Relaxed structures: P63/mmc ZrNi3(10-11) on P42/mnm TaO2(100)

3 cells of ZrNi3(10-11) on 7 of TaO2(100), with [01-1-1] along [013]; the film is strained by +2.6% and −1.8% in the plane and −0.1% along its normal. The learned potential PET-MAD placed the film on the substrate, for up to three pairs of terminations. DFT then relaxed up to 6 Å on each side of the interface, with the rest of the substrate held and the rest of the film rigid, and the same atoms of each slab alone.

The interface (72 Ni, 70 O, 35 Ta and 24 Zr atoms), relaxed in r2SCAN+rVV10:
201
Lattice="-8.5602 4.948 0 -2.8534 -9.896 0 0 0 38.4" pbc="T T F"
O -9.983 -4.563 7.043
O -7.13 -4.563 7.043
O -4.277 -4.563 7.043
O -1.423 -4.563 7.043
O -7.13 0.385 7.043
O -4.277 0.385 7.043
O -1.423 0.385 7.043
Ta -8.555 -5.001 8.279
Ta -5.702 -5.001 8.279
Ta -2.848 -5.001 8.279
Ta -8.555 -0.053 8.279
Ta -5.702 -0.053 8.279
Ta -2.848 -0.053 8.279
Ta -8.555 4.895 8.279
O -7.131 -6.28 8.972
O -4.277 -6.28 8.972
O -9.984 -1.332 8.972
O -7.131 -1.332 8.972
O -4.277 -1.332 8.972
O -1.424 -1.332 8.972
O -7.131 3.616 8.972
O -2.858 -8.613 9.63
O -8.565 -3.665 9.63
O -5.711 -3.665 9.63
O -2.858 -3.665 9.63
O -8.565 1.283 9.63
O -5.711 1.283 9.63
O -2.858 1.283 9.63
Ta -4.281 -7.442 10.656
Ta -9.988 -2.494 10.656
Ta -7.134 -2.494 10.656
Ta -4.281 -2.494 10.656
Ta -1.427 -2.494 10.656
Ta -7.134 2.454 10.656
Ta -4.281 2.454 10.656
O -8.564 -6.28 11.625
O -5.711 -6.28 11.625
O -2.858 -6.28 11.625
O -8.564 -1.332 11.625
O -5.711 -1.332 11.625
O -2.858 -1.332 11.625
O -8.564 3.616 11.625
O -4.283 -8.793 12.076
O -9.989 -3.845 12.076
O -7.136 -3.845 12.076
O -4.283 -3.845 12.076
O -1.429 -3.845 12.076
O -7.136 1.103 12.076
O -4.283 1.103 12.076
Ta -8.56 -4.948 13.121
Ta -5.707 -4.948 13.121
Ta -2.853 -4.948 13.121
Ta -8.56 0 13.121
Ta -5.707 0 13.121
Ta -2.853 0 13.121
Ta 0 0 13.121
O -7.169 -6.066 14.073
O -4.267 -6.045 14.127
O -9.975 -1.099 14.148
O -4.28 -1.106 14.139
O -1.432 -1.129 14.1
O -7.136 3.818 14.078
O -7.132 -1.104 14.152
O -5.715 1.419 14.516
O -2.76 1.402 14.492
O -2.798 -8.468 14.608
O -8.59 -3.594 14.596
O -5.776 -3.603 14.559
O -2.874 -3.526 14.597
O -8.553 1.427 14.599
Ta -6.982 -7.386 15.541
Ta -4.326 -7.41 15.62
Ta -7.171 -2.466 15.639
Ta -4.46 -2.519 15.596
Ta -1.436 -2.528 15.643
Ta -9.886 -2.432 15.641
Ta -7.005 2.487 15.575
O -8.551 3.429 16.327
O -2.896 -1.505 16.431
O -8.511 -6.309 16.471
O -2.826 -6.349 16.498
O -5.664 -6.24 16.577
O -5.711 -1.376 16.602
O -8.549 -1.298 16.629
O -4.367 1.107 16.854
O -4.325 -8.851 17.008
O -4.259 -3.858 17.034
O -7.138 1.164 17.039
O -7.125 -3.861 17.119
O -1.385 -3.887 17.103
O -9.991 -3.808 17.158
Ta -8.487 -5.002 18.036
Ta -3.072 0.005 17.968
Ta -2.932 -4.961 18.109
Ta -5.712 0.066 18.081
Ta -8.387 0.076 18.249
Ta -5.638 -4.931 18.287
Ta -2.933 -9.538 18.354
O -7.313 3.883 18.587
O -4.193 -6.409 18.698
O -1.458 -1.116 18.667
O -7.16 -6.379 18.774
O -9.91 -1.232 18.798
O -7.134 -1.411 18.895
O -4.221 -1.346 18.877
Ni -1.908 0.383 20.031
Zr -8.732 -2.563 20.078
Zr -2.363 -2.437 20.131
Zr -4.123 1.992 20.214
Ni -7.528 -5.08 20.261
Ni -9.893 0.02 20.262
Ni -4.515 -3.987 20.508
Ni -6.544 0.969 20.514
Zr -5.563 -1.5 20.571
Zr -3.662 -6.543 20.674
Ni -11.03 -3.867 20.688
Zr -7.302 3.51 20.663
Ni -8.776 1.571 21.613
Ni -6.787 -3.444 21.704
Ni -5.864 -5.838 21.804
Ni -7.908 -0.783 21.751
Ni -4.941 -8.349 21.917
Ni -1.093 -0.885 21.858
Ni -9.051 -4.441 22.184
Ni -10.122 -1.814 22.222
Ni -8.18 -6.737 22.258
Ni -2.478 -4.447 22.27
Ni -3.491 -1.816 22.284
Ni -4.364 0.402 22.271
Zr -2.883 -8.877 23.342
Zr -4.813 -3.933 23.287
Ni -5.745 -1.453 23.296
Zr -6.737 1.024 23.264
Ni -7.591 3.504 23.324
Ni -3.803 -6.392 23.364
Ni -7.235 -5.011 23.746
Ni -9.165 -0.074 23.745
Zr -1.478 -2.55 23.828
Zr -8.14 -2.521 23.802
Ni -2.496 -0.092 23.772
Zr -6.269 -7.481 23.876
Ni -9.477 -4.658 24.782
Ni -2.845 -4.655 24.794
Ni -10.498 -1.99 24.82
Ni -3.867 -1.999 24.814
Ni -4.769 0.274 24.792
Ni -5.769 2.95 24.809
Ni -4.218 -7.924 25.408
Ni -5.115 -5.634 25.386
Ni -6.121 -2.976 25.408
Ni -7.017 -0.686 25.386
Ni -0.359 -0.686 25.386
Ni -8.023 1.972 25.408
Zr -7.497 -5.111 26.401
Zr -9.399 -0.163 26.401
Zr -2.741 -0.163 26.401
Ni -6.478 -7.556 26.465
Ni -8.38 -2.607 26.465
Ni -1.722 -2.608 26.465
Ni -3.249 -6.189 26.807
Ni -5.151 -1.24 26.807
Ni -7.053 3.708 26.807
Zr -10.775 -3.679 26.915
Zr -4.117 -3.679 26.915
Zr -6.019 1.269 26.915
Ni -4.604 -8.106 27.926
Ni -5.501 -5.803 27.898
Ni -6.507 -3.158 27.926
Ni -7.404 -0.855 27.898
Ni -0.745 -0.855 27.898
Ni -8.409 1.79 27.926
Ni -7.718 -6.784 28.48
Ni -8.746 -4.092 28.503
Ni -2.088 -4.092 28.503
Ni -9.62 -1.836 28.48
Ni -2.962 -1.836 28.48
Ni -3.99 0.856 28.503
Zr -3.44 -6.235 29.43
Zr -5.342 -1.287 29.43
Zr -7.244 3.661 29.43
Ni -11.03 -3.758 29.534
Ni -4.372 -3.758 29.534
Ni -6.274 1.191 29.534
Ni -5.875 -7.324 30.041
Ni -7.777 -2.376 30.041
Ni -1.119 -2.376 30.041
Zr -6.765 -4.837 30.066
Zr -8.668 0.111 30.066
Zr -2.01 0.111 30.066
Ni -10.063 -2.002 30.935
Ni -3.405 -2.002 30.935
Ni -5.307 2.946 30.935
Ni -9.175 -4.292 30.954
Ni -2.517 -4.292 30.954
Ni -4.419 0.656 30.954
Ni -3.792 -7.811 31.395
Ni -4.67 -5.433 31.423
Ni -5.694 -2.863 31.395
Ni -6.573 -0.485 31.423
Ni -7.596 2.084 31.395
Ni -8.475 4.463 31.423

The strained slab of P63/mmc ZrNi3(10-11) alone (72 Ni and 24 Zr atoms), relaxed in r2SCAN+rVV10:
96
Lattice="-8.5602 4.948 0 -2.8534 -9.896 0 0 0 25.6" pbc="T T F"
Zr -8.947 -2.862 7.209
Zr -2.289 -2.861 7.209
Zr -4.191 2.086 7.209
Ni -7.862 -5.292 7.324
Ni -9.764 -0.344 7.324
Ni -3.106 -0.344 7.324
Zr -3.554 -6.318 7.65
Zr -5.456 -1.37 7.649
Zr -7.359 3.578 7.649
Ni -2.718 -8.842 7.787
Ni -4.62 -3.894 7.787
Ni -6.523 1.054 7.787
Ni -4.973 -8.427 8.592
Ni -5.945 -5.848 8.621
Ni -6.875 -3.479 8.592
Ni -7.847 -0.901 8.621
Ni -1.19 -0.9 8.621
Ni -8.777 1.47 8.592
Ni -9.153 -4.491 9.228
Ni -2.495 -4.491 9.228
Ni -10.152 -1.875 9.239
Ni -3.495 -1.875 9.239
Ni -4.397 0.457 9.228
Ni -5.397 3.073 9.239
Ni -3.844 -6.422 10.25
Ni -5.746 -1.474 10.25
Ni -7.648 3.474 10.25
Zr -2.979 -8.932 10.288
Zr -4.881 -3.984 10.288
Zr -6.783 0.964 10.288
Ni -7.279 -5.063 10.674
Ni -9.181 -0.115 10.674
Ni -2.523 -0.115 10.674
Zr -6.244 -7.502 10.764
Zr -8.146 -2.554 10.764
Zr -1.488 -2.554 10.764
Ni -9.521 -4.688 11.736
Ni -2.863 -4.688 11.736
Ni -4.765 0.26 11.736
Ni -10.537 -2.028 11.753
Ni -3.879 -2.028 11.753
Ni -5.782 2.92 11.753
Ni -5.145 -5.666 12.333
Ni -7.047 -0.718 12.333
Ni -0.389 -0.718 12.333
Ni -4.248 -7.956 12.355
Ni -6.151 -3.008 12.355
Ni -8.053 1.94 12.355
Zr -7.527 -5.143 13.348
Zr -9.429 -0.195 13.348
Zr -2.771 -0.195 13.348
Ni -6.508 -7.588 13.412
Ni -8.41 -2.64 13.412
Ni -1.752 -2.64 13.412
Ni -3.279 -6.221 13.754
Ni -5.181 -1.272 13.754
Ni -7.083 3.675 13.754
Zr -10.805 -3.711 13.862
Zr -4.147 -3.711 13.862
Zr -6.05 1.237 13.862
Ni -5.531 -5.835 14.845
Ni -7.433 -0.887 14.845
Ni -0.775 -0.887 14.845
Ni -4.634 -8.138 14.873
Ni -6.537 -3.19 14.873
Ni -8.439 1.758 14.873
Ni -7.748 -6.816 15.427
Ni -9.65 -1.868 15.427
Ni -2.992 -1.868 15.427
Ni -8.776 -4.124 15.45
Ni -2.118 -4.124 15.45
Ni -4.02 0.824 15.45
Zr -3.47 -6.267 16.377
Zr -5.372 -1.319 16.377
Zr -7.274 3.629 16.377
Ni -11.06 -3.79 16.481
Ni -4.402 -3.79 16.481
Ni -6.304 1.159 16.481
Ni -5.905 -7.356 16.988
Zr -6.795 -4.869 17.013
Ni -7.807 -2.408 16.988
Ni -1.149 -2.408 16.988
Zr -8.697 0.079 17.013
Zr -2.04 0.079 17.013
Ni -9.205 -4.324 17.901
Ni -2.547 -4.324 17.901
Ni -10.093 -2.034 17.882
Ni -3.435 -2.034 17.882
Ni -4.449 0.624 17.901
Ni -5.337 2.914 17.882
Ni -3.822 -7.844 18.342
Ni -5.724 -2.896 18.342
Ni -7.627 2.053 18.342
Ni -4.7 -5.465 18.37
Ni -6.603 -0.517 18.37
Ni -8.505 4.431 18.37

The interface (72 Ni, 70 O, 35 Ta and 24 Zr atoms), relaxed in r2SCAN+rVV10:
201
Lattice="-8.5602 4.948 0 -2.8534 -9.896 0 0 0 38.4" pbc="T T F"
O -9.983 -4.563 7.042
O -7.13 -4.563 7.042
O -4.277 -4.563 7.042
O -1.423 -4.563 7.042
O -7.13 0.385 7.042
O -4.277 0.385 7.042
O -1.423 0.385 7.042
Ta -8.555 -5.001 8.278
Ta -5.702 -5.001 8.278
Ta -2.848 -5.001 8.278
Ta -8.555 -0.053 8.278
Ta -5.702 -0.053 8.278
Ta -2.848 -0.053 8.278
Ta -8.555 4.895 8.278
O -7.131 -6.28 8.971
O -4.277 -6.28 8.971
O -9.984 -1.332 8.971
O -7.131 -1.332 8.971
O -4.277 -1.332 8.971
O -1.424 -1.332 8.971
O -7.131 3.616 8.971
O -2.858 -8.613 9.629
O -8.565 -3.665 9.629
O -5.711 -3.665 9.629
O -2.858 -3.665 9.629
O -8.565 1.283 9.629
O -5.711 1.283 9.629
O -2.858 1.283 9.629
Ta -4.281 -7.442 10.655
Ta -9.988 -2.494 10.655
Ta -7.134 -2.494 10.655
Ta -4.281 -2.494 10.655
Ta -1.427 -2.494 10.655
Ta -7.134 2.454 10.655
Ta -4.281 2.454 10.655
O -8.564 -6.28 11.624
O -5.711 -6.28 11.624
O -2.858 -6.28 11.624
O -8.564 -1.332 11.624
O -5.711 -1.332 11.624
O -2.858 -1.332 11.624
O -8.564 3.616 11.624
O -4.283 -8.793 12.075
O -9.989 -3.845 12.075
O -7.136 -3.845 12.075
O -4.283 -3.845 12.075
O -1.429 -3.845 12.075
O -7.136 1.103 12.075
O -4.283 1.103 12.075
Ta -8.56 -4.948 13.121
Ta -5.707 -4.948 13.121
Ta -2.853 -4.948 13.121
Ta -8.56 0 13.121
Ta -5.707 0 13.121
Ta -2.853 0 13.121
Ta 0 0 13.121
O -7.156 -6.063 14.086
O -9.986 -1.135 14.11
O -7.134 -1.122 14.085
O -4.278 -1.128 14.08
O -1.419 -1.103 14.147
O -7.132 3.867 14.142
O -4.269 -6.026 14.184
O -2.778 -3.554 14.525
O -2.802 1.389 14.527
O -5.749 1.467 14.538
O -2.889 -8.516 14.558
O -8.549 -3.518 14.592
O -5.693 -3.505 14.565
O -8.565 1.385 14.56
Ta -7.012 -7.407 15.538
Ta -4.302 -7.421 15.645
Ta -10.111 -2.501 15.602
Ta -4.126 -2.511 15.57
Ta -7.12 -2.447 15.595
Ta -7.254 2.504 15.605
Ta -1.397 -2.504 15.688
O -8.579 -1.483 16.429
O -5.67 -1.449 16.367
O -8.547 -6.452 16.485
O -2.859 -1.288 16.498
O -5.757 -6.278 16.569
O -2.791 -6.329 16.59
O -8.558 3.607 16.622
O -4.379 1.027 16.804
O -4.225 -3.936 16.925
O -9.954 -3.956 16.992
O -7.068 -3.878 16.992
O -7.198 1.06 16.984
O -4.287 -8.766 17.182
O -1.393 -3.904 17.155
Ta -8.361 -5.045 17.945
Ta -3.044 0.095 18.012
Ta -5.776 0.046 18.076
Ta -5.672 -4.891 18.244
Ta -2.915 -4.923 18.172
Ta -8.406 -0.009 18.229
Ta -11.339 -4.71 18.327
O -7.127 -1.506 18.543
O -4.291 -1.358 18.524
O -4.274 -6.33 18.682
O -7.178 3.736 18.773
O -7.133 -6.332 18.925
O -9.879 -1.141 18.898
O -1.539 -0.771 18.952
Ni -4.433 -2.974 19.37
Ni -4.633 1.783 19.477
Ni -10.417 -2.719 19.803
Ni -9.442 -4.747 20.026
Ni -4.479 -0.438 20.206
Ni -2.824 -4.121 20.365
Zr -6.542 -2.23 20.421
Zr -4.163 -6.994 20.64
Ni -6.8 0.449 20.626
Zr -7.667 2.789 20.658
Ni -5.051 -4.51 20.961
Ni -2.921 -9.378 21.054
Zr -7.311 -5.698 21.065
Zr -2.217 -0.736 21.075
Zr -9.362 -0.597 21.165
Ni -8.501 -3.187 21.408
Ni -3.465 1.561 21.439
Ni -1.334 -3.009 21.461
Ni -4.029 -2.637 22.105
Ni -5.817 2.113 22.22
Ni -9.648 -5.198 22.407
Ni -3.153 -5.19 22.398
Ni -10.682 -2.669 22.371
Ni -5.029 -0.232 22.373
Ni -5.418 -6.135 22.847
Ni -6.337 -3.789 22.833
Ni -7.313 -1.187 22.776
Ni -8.072 1.104 22.828
Ni -4.344 -8.75 22.897
Ni -0.523 -1.141 22.889
Ni -7.617 -5.742 23.914
Zr -8.65 -3.272 23.947
Zr -2.014 -3.267 23.887
Ni -9.528 -0.757 23.893
Ni -2.854 -0.777 23.868
Zr -3.9 1.649 23.932
Ni -11.036 -4.369 24.34
Ni -4.442 -4.355 24.284
Ni -6.308 0.539 24.325
Zr -3.404 -6.816 24.438
Zr -5.278 -1.882 24.359
Zr -7.16 3.04 24.395
Ni -5.753 -6.292 25.407
Ni -6.651 -4.004 25.386
Ni -7.656 -1.344 25.407
Ni -0.998 -1.344 25.407
Ni -8.553 0.944 25.386
Ni -1.895 0.944 25.386
Ni -8.932 -4.978 25.972
Ni -2.274 -4.978 25.972
Ni -9.938 -2.319 25.993
Ni -3.28 -2.319 25.993
Ni -4.176 -0.03 25.972
Ni -5.182 2.629 25.993
Zr -2.744 -9.398 26.966
Zr -4.646 -4.45 26.966
Zr -6.548 0.498 26.966
Ni -3.626 -6.896 27.05
Ni -5.528 -1.948 27.05
Ni -7.43 3.001 27.05
Zr -6.035 -7.968 27.468
Ni -7.06 -5.524 27.455
Zr -7.938 -3.02 27.468
Zr -1.28 -3.02 27.468
Ni -8.963 -0.576 27.455
Ni -2.305 -0.576 27.455
Ni -9.308 -5.146 28.493
Ni -2.65 -5.146 28.493
Ni -10.311 -2.507 28.511
Ni -3.653 -2.507 28.511
Ni -4.553 -0.198 28.493
Ni -5.555 2.441 28.511
Ni -4.04 -8.495 29.034
Ni -4.978 -6.08 29.018
Ni -5.942 -3.547 29.034
Ni -6.881 -1.132 29.018
Ni -7.845 1.401 29.034
Ni -8.783 3.816 29.018
Ni -8.181 -3.091 30.062
Ni -1.523 -3.091 30.062
Ni -3.426 1.857 30.062
Zr -7.355 -5.622 30.158
Zr -9.257 -0.674 30.158
Zr -2.6 -0.674 30.158
Ni -3.131 -6.71 30.404
Ni -5.033 -1.762 30.404
Ni -6.936 3.186 30.404
Zr -10.53 -4.155 30.573
Zr -3.873 -4.155 30.573
Zr -5.775 0.793 30.573
Ni -4.346 -8.586 31.44
Ni -5.25 -6.238 31.435
Ni -6.248 -3.638 31.44
Ni -7.153 -1.29 31.435
Ni -0.495 -1.29 31.435
Ni -8.15 1.31 31.44

The strained slab of P63/mmc ZrNi3(10-11) alone (72 Ni and 24 Zr atoms), relaxed in r2SCAN+rVV10:
96
Lattice="-8.5602 4.948 0 -2.8534 -9.896 0 0 0 25.6" pbc="T T F"
Ni -9.425 -5.044 7.07
Ni -2.767 -5.044 7.07
Ni -10.303 -2.762 7.067
Ni -3.645 -2.762 7.067
Ni -4.669 -0.096 7.07
Ni -5.547 2.186 7.067
Zr -4.152 -7.174 7.86
Zr -6.054 -2.226 7.86
Zr -7.956 2.722 7.86
Ni -3.008 -9.568 8.07
Ni -4.91 -4.62 8.07
Ni -6.812 0.328 8.07
Zr -7.312 -5.707 8.332
Zr -9.214 -0.759 8.332
Zr -2.556 -0.759 8.332
Ni -8.348 -3.273 8.423
Ni -1.69 -3.273 8.423
Ni -3.592 1.675 8.423
Ni -10.632 -2.845 9.444
Ni -3.974 -2.845 9.444
Ni -5.876 2.103 9.444
Ni -9.694 -5.236 9.46
Ni -3.036 -5.236 9.46
Ni -4.938 -0.288 9.46
Ni -4.359 -8.818 9.968
Ni -5.358 -6.192 9.98
Ni -6.261 -3.87 9.968
Ni -7.261 -1.244 9.98
Ni -0.603 -1.244 9.98
Ni -8.164 1.078 9.968
Ni -7.606 -5.801 11.024
Zr -8.62 -3.349 11.015
Zr -1.962 -3.349 11.015
Ni -9.508 -0.853 11.024
Ni -2.851 -0.853 11.024
Zr -3.864 1.599 11.015
Ni -11.034 -4.431 11.414
Ni -4.376 -4.431 11.414
Ni -6.279 0.517 11.414
Zr -3.361 -6.88 11.513
Zr -5.263 -1.932 11.513
Zr -7.165 3.016 11.513
Ni -5.727 -6.35 12.517
Ni -6.625 -4.062 12.496
Ni -7.63 -1.402 12.517
Ni -0.972 -1.402 12.517
Ni -8.527 0.886 12.496
Ni -1.869 0.886 12.496
Ni -8.906 -5.035 13.082
Ni -2.248 -5.035 13.082
Ni -9.912 -2.377 13.104
Ni -3.254 -2.377 13.104
Ni -4.15 -0.087 13.082
Ni -5.156 2.571 13.104
Zr -11.278 -4.508 14.076
Zr -4.62 -4.508 14.076
Zr -6.522 0.44 14.076
Ni -3.6 -6.953 14.161
Ni -5.502 -2.005 14.161
Ni -7.404 2.943 14.161
Zr -6.009 -8.026 14.579
Ni -7.034 -5.582 14.566
Zr -7.911 -3.078 14.579
Zr -1.254 -3.078 14.579
Ni -8.937 -0.633 14.566
Ni -2.279 -0.633 14.566
Ni -9.282 -5.204 15.603
Ni -2.624 -5.204 15.603
Ni -10.284 -2.565 15.622
Ni -3.626 -2.565 15.622
Ni -4.526 -0.256 15.603
Ni -5.529 2.383 15.622
Ni -4.014 -8.553 16.144
Ni -4.952 -6.138 16.129
Ni -5.916 -3.604 16.144
Ni -6.855 -1.19 16.129
Ni -7.818 1.344 16.144
Ni -8.757 3.758 16.129
Ni -8.155 -3.149 17.173
Ni -1.497 -3.149 17.173
Ni -3.399 1.799 17.173
Zr -7.329 -5.68 17.269
Zr -9.231 -0.732 17.269
Zr -2.573 -0.732 17.269
Ni -3.105 -6.768 17.515
Ni -5.007 -1.82 17.515
Ni -6.909 3.128 17.515
Zr -10.504 -4.213 17.683
Zr -3.846 -4.213 17.683
Zr -5.748 0.736 17.683
Ni -5.224 -6.296 18.546
Ni -7.126 -1.348 18.546
Ni -0.469 -1.348 18.546
Ni -4.32 -8.644 18.55
Ni -6.222 -3.696 18.55
Ni -8.124 1.252 18.55

The interface (72 Ni, 70 O, 35 Ta and 24 Zr atoms), relaxed in r2SCAN+rVV10:
201
Lattice="-8.5602 4.948 0 -2.8534 -9.896 0 0 0 38.4" pbc="T T F"
O -9.983 -4.563 7.186
O -7.13 -4.563 7.186
O -4.277 -4.563 7.186
O -1.423 -4.563 7.186
O -7.13 0.385 7.186
O -4.277 0.385 7.186
O -1.423 0.385 7.186
Ta -8.555 -5.001 8.422
Ta -5.702 -5.001 8.422
Ta -2.848 -5.001 8.422
Ta -8.555 -0.053 8.422
Ta -5.702 -0.053 8.422
Ta -2.848 -0.053 8.422
Ta -8.555 4.895 8.422
O -7.131 -6.28 9.115
O -4.277 -6.28 9.115
O -9.984 -1.332 9.115
O -7.131 -1.332 9.115
O -4.277 -1.332 9.115
O -1.424 -1.332 9.115
O -7.131 3.616 9.115
O -2.858 -8.613 9.773
O -8.565 -3.665 9.773
O -5.711 -3.665 9.773
O -2.858 -3.665 9.773
O -8.565 1.283 9.773
O -5.711 1.283 9.773
O -2.858 1.283 9.773
Ta -4.281 -7.442 10.799
Ta -9.988 -2.494 10.799
Ta -7.134 -2.494 10.799
Ta -4.281 -2.494 10.799
Ta -1.427 -2.494 10.799
Ta -7.134 2.454 10.799
Ta -4.281 2.454 10.799
O -8.564 -6.28 11.768
O -5.711 -6.28 11.768
O -2.858 -6.28 11.768
O -8.564 -1.332 11.768
O -5.711 -1.332 11.768
O -2.858 -1.332 11.768
O -8.564 3.616 11.768
O -4.283 -8.793 12.22
O -9.989 -3.845 12.22
O -7.136 -3.845 12.22
O -4.283 -3.845 12.22
O -1.429 -3.845 12.22
O -7.136 1.103 12.22
O -4.283 1.103 12.22
Ta -8.56 -4.948 13.265
Ta -5.707 -4.948 13.265
Ta -2.853 -4.948 13.265
Ta -8.56 0 13.265
Ta -5.707 0 13.265
Ta -2.853 0 13.265
Ta 0 0 13.265
O -4.269 -6.135 14.135
O -7.137 -6.057 14.226
O -7.151 -1.141 14.231
O -7.156 3.792 14.19
O -9.97 -1.084 14.266
O -4.26 -1.128 14.266
O -1.448 -1.126 14.272
O -2.793 -8.525 14.675
O -8.589 -3.572 14.685
O -5.689 -3.545 14.73
O -8.598 1.347 14.683
O -2.87 -3.603 14.752
O -5.682 1.423 14.761
O -2.895 1.437 14.767
Ta -4.099 -7.373 15.703
Ta -7.242 -2.473 15.748
Ta -9.998 -2.418 15.726
Ta -7.275 2.434 15.729
Ta -4.238 -2.481 15.76
Ta -1.367 -2.474 15.765
Ta -7.101 -7.412 15.864
O -8.642 -6.301 16.379
O -5.612 -6.329 16.385
O -5.721 -1.56 16.483
O -8.54 3.699 16.645
O -2.846 -6.184 16.666
O -2.898 -1.421 16.729
O -8.511 -1.37 16.763
O -4.256 -8.788 17.104
O -7.193 -3.932 17.088
O -1.381 -3.919 17.189
O -4.375 -3.805 17.324
O -9.985 -3.72 17.255
O -4.293 1.085 17.267
O -7.095 1.238 17.334
Ta -8.734 -5.083 18.101
O -7.124 -6.389 18.238
Ta -2.69 0.06 18.192
Ta -11.397 -4.905 18.312
Ta -2.895 -4.8 18.32
Ta -8.466 0.061 18.316
Ta -5.933 -4.824 18.368
O -6.834 -0.948 18.731
O -4.379 -5.956 18.803
O -1.425 -1.383 18.835
O -10.078 -1.174 18.943
Ta -5.665 0.654 18.862
O -7.115 3.55 18.957
O -4.297 -0.798 19.157
Ni -9.989 -3.124 19.296
Ni -2.466 -2.617 19.791
Ni -7.171 -6.953 20.039
Ni -1.407 -4.592 20.247
Ni -7.929 -4.425 20.16
Ni -3.438 0.709 20.286
Ni -3.913 -8.668 20.442
Ni -4.879 -5.963 20.631
Ni -5.753 -3.713 20.605
Ni -6.974 -1.136 20.593
Ni -0.538 -1.096 20.571
Ni -7.751 1.072 20.593
Zr -6.545 3.396 21.1
Zr -4.478 -1.547 21.262
Zr -2.479 -6.589 21.439
Ni -10.244 -4.112 21.492
Ni -3.527 -4.038 21.509
Ni -5.511 1.019 21.486
Ni -6.851 -5.399 22.055
Zr -7.842 -2.916 22.148
Ni -2.171 -0.414 22.08
Zr -5.849 -7.769 22.226
Zr -1.188 -2.952 22.165
Ni -8.754 -0.491 22.153
Ni -3.493 -8.445 23.031
Ni -4.517 -5.681 23.021
Ni -6.435 -0.773 22.97
Ni -7.336 1.517 23.042
Ni -8.377 4.112 22.968
Ni -5.433 -3.441 23.058
Ni -4.226 0.164 23.542
Ni -8.991 -4.837 23.555
Ni -2.305 -4.808 23.618
Ni -9.867 -2.486 23.641
Ni -3.232 -2.451 23.604
Ni -5.145 2.517 23.591
Zr -6.591 -5.301 24.621
Zr -1.842 -0.361 24.623
Ni -7.624 -2.874 24.726
Ni -0.968 -2.864 24.739
Zr -8.46 -0.347 24.654
Ni -5.734 -7.817 24.767
Zr -3.309 -6.732 25.144
Ni -10.834 -4.242 25.065
Ni -4.173 -4.218 25.076
Zr -5.211 -1.784 25.144
Ni -6.057 0.728 25.05
Zr -7.113 3.164 25.144
Ni -8.591 -4.596 26.138
Ni -1.933 -4.596 26.138
Ni -3.835 0.352 26.138
Ni -9.488 -2.308 26.159
Ni -2.83 -2.308 26.159
Ni -4.733 2.64 26.159
Ni -4.421 -8.569 26.727
Ni -5.308 -6.29 26.746
Ni -6.323 -3.621 26.727
Ni -7.21 -1.342 26.746
Ni -0.552 -1.342 26.746
Ni -8.226 1.327 26.727
Zr -10.587 -4.147 27.719
Zr -3.929 -4.147 27.719
Zr -5.831 0.801 27.719
Ni -3.057 -6.655 27.798
Ni -4.959 -1.707 27.798
Ni -6.862 3.241 27.798
Zr -7.328 -5.589 28.207
Ni -8.188 -3.076 28.225
Ni -1.53 -3.076 28.225
Zr -9.23 -0.641 28.207
Zr -2.572 -0.641 28.207
Ni -3.432 1.872 28.225
Ni -4.038 -8.407 29.234
Ni -5.941 -3.459 29.234
Ni -7.843 1.489 29.234
Ni -4.937 -6.096 29.251
Ni -6.839 -1.148 29.251
Ni -8.741 3.8 29.251
Ni -9.313 -5.052 29.888
Ni -2.655 -5.052 29.888
Ni -10.271 -2.518 29.859
Ni -3.613 -2.518 29.859
Ni -4.557 -0.104 29.888
Ni -5.515 2.43 29.859
Ni -7.062 -5.491 30.71
Ni -8.965 -0.543 30.71
Ni -2.307 -0.543 30.71
Zr -5.999 -7.914 30.846
Zr -7.901 -2.966 30.846
Zr -1.244 -2.966 30.846
Ni -3.609 -6.878 31.12
Ni -5.512 -1.93 31.12
Ni -7.414 3.018 31.12
Zr -2.858 -9.427 31.259
Zr -4.76 -4.479 31.259
Zr -6.662 0.469 31.259
